Relaxed crystal structures

Cu3WO6 (P1), relaxed in r2SCAN:
{"group": "P1", "cell": {"a": 4.886, "b": 4.957, "c": 5.143, "alpha": 83.34, "beta": 82.24, "gamma": 85.99}, "sites": [["Cu", "1a", 0, 0, 0], ["Cu", "1a", 0.0459, 0.446, 0.5989], ["Cu", "1a", 0.5088, 0.4013, 0.0376], ["W", "1a", 0.5454, 0.9493, 0.5714], ["O", "1a", 0.2536, 0.7476, 0.5808], ["O", "1a", 0.3427, 0.1266, 0.8878], ["O", "1a", 0.3825, 0.2727, 0.3846], ["O", "1a", 0.7118, 0.6297, 0.7857], ["O", "1a", 0.7467, 0.864, 0.2653], ["O", "1a", 0.8498, 0.1289, 0.6828]]}

Mn5WO12 (Cmmm), relaxed in r2SCAN:
{"group": "Cmmm", "cell": {"a": 6.298, "b": 6.53, "c": 8.641}, "sites": [["W", "2a", 0, 0, 0], ["Mn", "4k", 0, 0, 0.3394], ["Mn", "2c", 0.5, 0, 0.5], ["Mn", "4l", 0, 0.5, 0.1732], ["O", "4g", 0.3072, 0, 0], ["O", "8o", 0.3033, 0, 0.3321], ["O", "4j", 0, 0.1859, 0.5], ["O", "8n", 0, 0.1948, 0.1645]]}

Cu2WO5 (P-1), relaxed in r2SCAN:
{"group": "P-1", "cell": {"a": 5.192, "b": 5.782, "c": 7.634, "alpha": 113.43, "beta": 99.37, "gamma": 60.31}, "sites": [["Cu", "1a", 0, 0, 0], ["Cu", "1b", 0, 0, 0.5], ["Cu", "2i", 0.3822, 0.2516, 0.7024], ["W", "2i", 0.6353, 0.7335, 0.7811], ["O", "2i", 0.7642, 0.0055, 0.7763], ["O", "2i", 0.2359, 0.1728, 0.9704], ["O", "2i", 0.3929, 0.8773, 0.5884], ["O", "2i", 0.5992, 0.4007, 0.1928], ["O", "2i", 0.0522, 0.5984, 0.3533]]}

CuWO4 (P2/c), relaxed in PBEsol:
{"group": "P2/c", "cell": {"a": 4.659, "b": 5.489, "c": 5.074, "beta": 84.8}, "sites": [["Cu", "2f", 0.5, 0.663, 0.25], ["W", "2e", 0, 0.1841, 0.25], ["O", "4g", 0.2201, 0.1079, 0.9192], ["O", "4g", 0.2524, 0.3917, 0.3704]]}

CuWO4 (P-1), relaxed in PBEsol:
{"group": "P-1", "cell": {"a": 4.699, "b": 5.894, "c": 4.868, "alpha": 92.69, "beta": 93.21, "gamma": 81.81}, "sites": [["Cu", "2i", 0.4943, 0.6556, 0.2511], ["W", "2i", 0.0185, 0.1707, 0.2541], ["O", "2i", 0.2499, 0.3494, 0.4314], ["O", "2i", 0.2143, 0.879, 0.4285], ["O", "2i", 0.7311, 0.3809, 0.0943], ["O", "2i", 0.7823, 0.9136, 0.0529]]}
